Relaxed crystal structures

Y2NiN (Cmcm), relaxed in r2SCAN:
{"group": "Cmcm", "cell": {"a": 3.582, "b": 21.357, "c": 3.597}, "sites": [["Y", "4c", 0, 0.0806, 0.25], ["Y", "4c", 0, 0.3036, 0.25], ["Ni", "4c", 0, 0.4641, 0.25], ["N", "4c", 0, 0.1939, 0.25]]}

LaYbNiN (Cmcm), relaxed in r2SCAN:
{"group": "Cmcm", "cell": {"a": 3.826, "b": 20.526, "c": 3.842}, "sites": [["Yb", "4c", 0, 0.0741, 0.25], ["La", "4c", 0, 0.3102, 0.25], ["Ni", "4c", 0, 0.4681, 0.25], ["N", "4c", 0, 0.1908, 0.25]]}

Ac2NiN (Cmcm), relaxed in r2SCAN:
{"group": "Cmcm", "cell": {"a": 3.986, "b": 23.183, "c": 3.984}, "sites": [["Ac", "4c", 0, 0.0757, 0.25], ["Ac", "4c", 0, 0.3051, 0.25], ["Ni", "4c", 0, 0.4688, 0.25], ["N", "4c", 0, 0.1944, 0.25]]}

LaThNiN (Cmcm), relaxed in LDA:
{"group": "Cmcm", "cell": {"a": 3.636, "b": 22.197, "c": 3.644}, "sites": [["La", "4c", 0, 0.0798, 0.25], ["Th", "4c", 0, 0.3058, 0.25], ["Ni", "4c", 0, 0.4662, 0.25], ["N", "4c", 0, 0.1964, 0.25]]}

La2NiP (Cmcm), relaxed in LDA:
{"group": "Cmcm", "cell": {"a": 4.049, "b": 23.219, "c": 4.156}, "sites": [["La", "4c", 0, 0.064, 0.25], ["La", "4c", 0, 0.3124, 0.25], ["Ni", "4c", 0, 0.4749, 0.25], ["P", "4c", 0, 0.1869, 0.25]]}

Eu2NiN (Cmcm), relaxed in r2SCAN:
{"group": "Cmcm", "cell": {"a": 3.771, "b": 21.473, "c": 3.776}, "sites": [["Eu", "4c", 0, 0.0811, 0.25], ["Eu", "4c", 0, 0.3035, 0.25], ["Ni", "4c", 0, 0.4699, 0.25], ["N", "4c", 0, 0.1925, 0.25]]}

La2NiC (Cmcm), relaxed in LDA:
{"group": "Cmcm", "cell": {"a": 3.779, "b": 22.495, "c": 3.776}, "sites": [["La", "4c", 0, 0.0758, 0.25], ["La", "4c", 0, 0.3056, 0.25], ["Ni", "4c", 0, 0.4684, 0.25], ["C", "4c", 0, 0.1834, 0.25]]}

LaNiSi2 (Cmcm), relaxed in LDA:
{"group": "Cmcm", "cell": {"a": 4.147, "b": 16.322, "c": 4.047}, "sites": [["La", "4c", 0, 0.1078, 0.25], ["Ni", "4c", 0, 0.3179, 0.25], ["Si", "4c", 0, 0.4588, 0.25], ["Si", "4c", 0, 0.7503, 0.25]]}

ThNiGe2 (Cmcm), relaxed in r2SCAN:
{"group": "Cmcm", "cell": {"a": 4.238, "b": 16.526, "c": 4.259}, "sites": [["Th", "4c", 0, 0.1079, 0.25], ["Ni", "4c", 0, 0.3183, 0.25], ["Ge", "4c", 0, 0.4589, 0.25], ["Ge", "4c", 0, 0.7508, 0.25]]}
